Relaxed structures: ZrPd2Al5

Films of ZrPd2Al5 with (100) faces were cut to different thicknesses. Each has the bulk's composition, and bare surfaces. Indices refer to the conventional cell of the ordered crystal (I4/mmm). The in-plane lattice was held at the bulk's, and all atoms relaxed.

ZrPd2Al5 (I4/mmm), relaxed in PBEsol:
{"group": "I4/mmm", "cell": {"a": 4.084, "c": 14.981}, "sites": [["Al", "2b", 0, 0, 0.5], ["Al", "8g", 0, 0.5, 0.1391], ["Pd", "4e", 0, 0, 0.2374], ["Zr", "2a", 0, 0, 0]]}

ZrPd2Al5 (I4/mmm), relaxed in r2SCAN+D3(BJ)-ATM:
{"group": "I4/mmm", "cell": {"a": 4.082, "c": 14.982}, "sites": [["Al", "2b", 0, 0, 0.5], ["Al", "8g", 0, 0.5, 0.1389], ["Pd", "4e", 0, 0, 0.2372], ["Zr", "2a", 0, 0, 0]]}

The (100) surface of ZrPd2Al5 (I4/mmm), 4.1 Å film, relaxed in r2SCAN:
16
Lattice="15.0287 0 0 0 4.0979 0 0 0 15.0421" pbc="T T F"
Pd 3.871 2.049 6.444
Pd 11.158 2.049 6.444
Zr 7.514 2.049 6.538
Al 2.187 0 6.562
Al 5.35 0 6.56
Al 9.679 0 6.56
Al 12.841 0 6.562
Al 0 2.049 6.731
Al 7.514 0 8.311
Zr 0 0 8.504
Al 2.165 2.049 8.482
Al 5.327 2.049 8.48
Al 9.701 2.049 8.48
Al 12.864 2.049 8.482
Pd 3.644 0 8.598
Pd 11.385 0 8.598

The (100) surface of ZrPd2Al5 (I4/mmm), 4.1 Å film, relaxed in PBEsol:
16
Lattice="14.9809 0 0 0 4.0842 0 0 0 15.0421" pbc="T T F"
Al 2.201 0 6.52
Al 12.78 0 6.52
Pd 3.879 2.042 6.459
Pd 11.102 2.042 6.459
Al 5.347 0 6.558
Al 9.634 0 6.558
Zr 7.49 2.042 6.609
Al 0 2.042 6.671
Zr 0 0 8.433
Al 7.49 0 8.371
Al 2.144 2.042 8.484
Al 5.29 2.042 8.523
Al 9.691 2.042 8.523
Al 12.837 2.042 8.484
Pd 3.612 0 8.583
Pd 11.369 0 8.583

The (100) surface of ZrPd2Al5 (I4/mmm), 4.1 Å film, relaxed in r2SCAN+D3(BJ)-ATM:
16
Lattice="14.9797 0 0 0 4.0822 0 0 0 15.0421" pbc="T T F"
Pd 3.846 2.041 6.444
Pd 11.134 2.041 6.444
Al 5.329 0 6.541
Al 9.651 0 6.541
Zr 7.49 2.041 6.507
Al 2.167 0 6.573
Al 12.813 0 6.573
Al 0 2.041 6.749
Al 7.49 0 8.293
Zr 0 0 8.535
Al 2.161 2.041 8.501
Al 5.323 2.041 8.469
Al 9.657 2.041 8.469
Al 12.819 2.041 8.501
Pd 3.644 0 8.598
Pd 11.336 0 8.598

The (100) surface of ZrPd2Al5 (I4/mmm), 6.1 Å film, relaxed in r2SCAN:
24
Lattice="15.0287 0 0 0 4.0979 0 0 0 17.0842" pbc="T T F"
Al 5.398 0 6.449
Al 9.631 0 6.449
Al 2.177 0 6.465
Al 12.851 0 6.465
Pd 3.93 2.049 6.527
Pd 11.099 2.049 6.527
Al 0 2.049 6.598
Zr 7.514 2.049 6.593
Zr 0 0 8.542
Pd 3.574 0 8.542
Al 7.514 0 8.542
Pd 11.454 0 8.542
Al 2.12 2.049 8.542
Al 5.36 2.049 8.542
Al 9.668 2.049 8.542
Al 12.909 2.049 8.542
Al 0 2.049 10.486
Zr 7.514 2.049 10.491
Al 2.177 0 10.619
Al 5.398 0 10.635
Al 9.631 0 10.635
Al 12.851 0 10.619
Pd 3.93 2.049 10.557
Pd 11.099 2.049 10.557

The (100) surface of ZrPd2Al5 (I4/mmm), 6.1 Å film, relaxed in PBEsol:
24
Lattice="14.9809 0 0 0 4.0842 0 0 0 17.0842" pbc="T T F"
Al 5.389 0 6.425
Al 9.591 0 6.425
Al 2.188 0 6.459
Al 12.793 0 6.459
Pd 3.918 2.042 6.54
Pd 11.063 2.042 6.54
Al 0 2.042 6.604
Zr 7.49 2.042 6.608
Zr 0 0 8.542
Pd 3.58 0 8.542
Al 7.49 0 8.542
Pd 11.401 0 8.542
Al 2.121 2.042 8.542
Al 5.36 2.042 8.542
Al 9.621 2.042 8.542
Al 12.86 2.042 8.542
Al 0 2.042 10.481
Pd 3.918 2.042 10.544
Zr 7.49 2.042 10.476
Pd 11.063 2.042 10.544
Al 2.188 0 10.625
Al 12.793 0 10.625
Al 5.389 0 10.659
Al 9.591 0 10.659

The (100) surface of ZrPd2Al5 (I4/mmm), 6.1 Å film, relaxed in r2SCAN+D3(BJ)-ATM:
24
Lattice="14.9797 0 0 0 4.0822 0 0 0 17.0842" pbc="T T F"
Al 2.162 0 6.463
Al 5.38 0 6.455
Al 9.6 0 6.455
Al 12.817 0 6.463
Pd 3.91 2.041 6.528
Pd 11.07 2.041 6.528
Al 0 2.041 6.593
Zr 7.49 2.041 6.593
Zr 0 0 8.542
Pd 3.559 0 8.542
Al 7.49 0 8.542
Pd 11.421 0 8.542
Al 2.105 2.041 8.542
Al 5.343 2.041 8.542
Al 9.636 2.041 8.542
Al 12.874 2.041 8.542
Al 0 2.041 10.491
Zr 7.49 2.041 10.491
Al 2.162 0 10.621
Al 5.38 0 10.629
Al 9.6 0 10.629
Al 12.817 0 10.621
Pd 3.91 2.041 10.556
Pd 11.07 2.041 10.556

The (100) surface of ZrPd2Al5 (I4/mmm), 8.2 Å film, relaxed in r2SCAN:
32
Lattice="15.0287 0 0 0 4.0979 0 0 0 19.1263" pbc="T T F"
Al 5.364 0 6.437
Al 9.665 0 6.437
Al 2.098 0 6.489
Al 12.93 0 6.489
Pd 3.842 2.049 6.525
Zr 7.514 2.049 6.514
Pd 11.187 2.049 6.525
Al 0 2.049 6.615
Al 7.514 0 8.454
Al 2.071 2.049 8.524
Al 5.381 2.049 8.457
Al 9.648 2.049 8.457
Al 12.957 2.049 8.524
Zr 0 0 8.645
Pd 3.53 0 8.579
Pd 11.499 0 8.579
Pd 3.985 2.049 10.547
Zr 7.514 2.049 10.481
Pd 11.044 2.049 10.547
Al 5.443 0 10.602
Al 9.586 0 10.602
Al 2.134 0 10.669
Al 12.895 0 10.669
Al 0 2.049 10.672
Al 7.514 0 12.511
Zr 0 0 12.612
Pd 3.672 0 12.601
Pd 11.356 0 12.601
Al 5.416 2.049 12.637
Al 9.613 2.049 12.637
Al 2.151 2.049 12.689
Al 12.878 2.049 12.689

The (100) surface of ZrPd2Al5 (I4/mmm), 8.2 Å film, relaxed in PBEsol:
32
Lattice="14.9809 0 0 0 4.0842 0 0 0 19.1263" pbc="T T F"
Al 5.358 0 6.429
Al 9.623 0 6.429
Al 2.119 0 6.475
Al 12.862 0 6.475
Pd 3.841 2.042 6.543
Pd 11.14 2.042 6.543
Al 0 2.042 6.604
Zr 7.49 2.042 6.552
Al 7.49 0 8.479
Al 2.069 2.042 8.524
Al 5.372 2.042 8.474
Al 9.609 2.042 8.474
Al 12.912 2.042 8.524
Zr 0 0 8.626
Pd 3.531 0 8.582
Pd 11.45 0 8.582
Pd 3.959 2.042 10.544
Zr 7.49 2.042 10.501
Pd 11.022 2.042 10.544
Al 5.422 0 10.603
Al 9.559 0 10.603
Al 0 2.042 10.647
Al 2.118 0 10.652
Al 12.863 0 10.652
Al 7.49 0 12.523
Zr 0 0 12.574
Pd 3.649 0 12.584
Pd 11.332 0 12.584
Al 2.133 2.042 12.697
Al 5.371 2.042 12.651
Al 9.61 2.042 12.651
Al 12.848 2.042 12.697

The (100) surface of ZrPd2Al5 (I4/mmm), 8.2 Å film, relaxed in r2SCAN+D3(BJ)-ATM:
32
Lattice="14.9797 0 0 0 4.0822 0 0 0 19.1263" pbc="T T F"
Al 5.345 0 6.442
Al 9.634 0 6.442
Al 2.082 0 6.497
Al 12.898 0 6.497
Pd 3.819 2.041 6.53
Zr 7.49 2.041 6.51
Pd 11.161 2.041 6.53
Al 0 2.041 6.62
Al 7.49 0 8.451
Al 2.06 2.041 8.536
Al 5.365 2.041 8.456
Al 9.615 2.041 8.456
Al 12.92 2.041 8.536
Pd 3.519 0 8.582
Pd 11.46 0 8.582
Zr 0 0 8.655
Pd 3.97 2.041 10.544
Zr 7.49 2.041 10.471
Pd 11.009 2.041 10.544
Al 5.43 0 10.59
Al 9.55 0 10.59
Al 2.125 0 10.671
Al 12.855 0 10.671
Al 0 2.041 10.675
Al 7.49 0 12.506
Zr 0 0 12.616
Pd 3.671 0 12.596
Pd 11.309 0 12.596
Al 5.408 2.041 12.63
Al 9.572 2.041 12.63
Al 2.145 2.041 12.685
Al 12.835 2.041 12.685

The (100) surface of ZrPd2Al5 (I4/mmm), 10.2 Å film, relaxed in r2SCAN:
40
Lattice="15.0287 0 0 0 4.0979 0 0 0 21.1684" pbc="T T F"
Al 5.387 0 6.431
Al 9.642 0 6.431
Al 2.139 0 6.46
Al 12.889 0 6.46
Pd 3.885 2.049 6.522
Zr 7.514 2.049 6.542
Pd 11.144 2.049 6.522
Al 0 2.049 6.583
Al 7.514 0 8.498
Al 2.094 2.049 8.481
Al 5.399 2.049 8.482
Al 9.63 2.049 8.482
Al 12.934 2.049 8.481
Zr 0 0 8.569
Pd 3.558 0 8.578
Pd 11.47 0 8.578
Al 2.099 0 10.584
Al 5.438 0 10.584
Al 9.59 0 10.584
Al 12.93 0 10.584
Al 0 2.049 10.584
Pd 4.003 2.049 10.584
Zr 7.514 2.049 10.584
Pd 11.026 2.049 10.584
Zr 0 0 12.599
Pd 3.558 0 12.59
Pd 11.47 0 12.59
Al 7.514 0 12.67
Al 2.094 2.049 12.687
Al 5.399 2.049 12.687
Al 9.63 2.049 12.687
Al 12.934 2.049 12.687
Al 0 2.049 14.585
Pd 3.885 2.049 14.646
Zr 7.514 2.049 14.627
Pd 11.144 2.049 14.646
Al 2.139 0 14.708
Al 5.387 0 14.738
Al 9.642 0 14.738
Al 12.889 0 14.708

The (100) surface of ZrPd2Al5 (I4/mmm), 10.2 Å film, relaxed in PBEsol:
40
Lattice="14.9809 0 0 0 4.0842 0 0 0 21.1684" pbc="T T F"
Al 5.375 0 6.422
Al 9.606 0 6.422
Al 2.151 0 6.459
Al 12.83 0 6.459
Pd 3.873 2.042 6.545
Pd 11.108 2.042 6.545
Al 0 2.042 6.59
Zr 7.49 2.042 6.573
Al 7.49 0 8.507
Al 2.088 2.042 8.496
Al 5.388 2.042 8.494
Al 9.593 2.042 8.494
Al 12.892 2.042 8.496
Zr 0 0 8.57
Pd 3.557 0 8.586
Pd 11.424 0 8.586
Al 2.088 0 10.584
Al 5.421 0 10.584
Al 9.56 0 10.584
Al 12.893 0 10.584
Al 0 2.042 10.584
Pd 3.98 2.042 10.584
Zr 7.49 2.042 10.584
Pd 11.001 2.042 10.584
Zr 0 0 12.598
Pd 3.557 0 12.583
Pd 11.424 0 12.583
Al 7.49 0 12.661
Al 2.088 2.042 12.672
Al 5.388 2.042 12.675
Al 9.593 2.042 12.675
Al 12.892 2.042 12.672
Al 0 2.042 14.579
Pd 3.873 2.042 14.623
Zr 7.49 2.042 14.596
Pd 11.108 2.042 14.623
Al 2.151 0 14.71
Al 5.375 0 14.746
Al 9.606 0 14.746
Al 12.83 0 14.71

The (100) surface of ZrPd2Al5 (I4/mmm), 10.2 Å film, relaxed in r2SCAN+D3(BJ)-ATM:
40
Lattice="14.9797 0 0 0 4.0822 0 0 0 21.1684" pbc="T T F"
Al 5.37 0 6.442
Al 9.61 0 6.442
Al 2.125 0 6.469
Al 12.855 0 6.469
Pd 3.866 2.041 6.532
Zr 7.49 2.041 6.548
Pd 11.114 2.041 6.532
Al 0 2.041 6.588
Al 7.49 0 8.504
Al 2.082 2.041 8.493
Al 5.384 2.041 8.488
Al 9.596 2.041 8.488
Al 12.897 2.041 8.493
Zr 0 0 8.577
Pd 3.549 0 8.584
Pd 11.431 0 8.584
Al 2.088 0 10.584
Al 5.423 0 10.584
Al 9.557 0 10.584
Al 12.892 0 10.584
Al 0 2.041 10.584
Pd 3.984 2.041 10.584
Zr 7.49 2.041 10.584
Pd 10.995 2.041 10.584
Zr 0 0 12.592
Pd 3.549 0 12.585
Pd 11.431 0 12.585
Al 7.49 0 12.664
Al 2.082 2.041 12.676
Al 5.384 2.041 12.68
Al 9.596 2.041 12.68
Al 12.897 2.041 12.676
Al 0 2.041 14.58
Pd 3.866 2.041 14.637
Zr 7.49 2.041 14.621
Pd 11.114 2.041 14.637
Al 2.125 0 14.7
Al 5.37 0 14.727
Al 9.61 0 14.727
Al 12.855 0 14.7
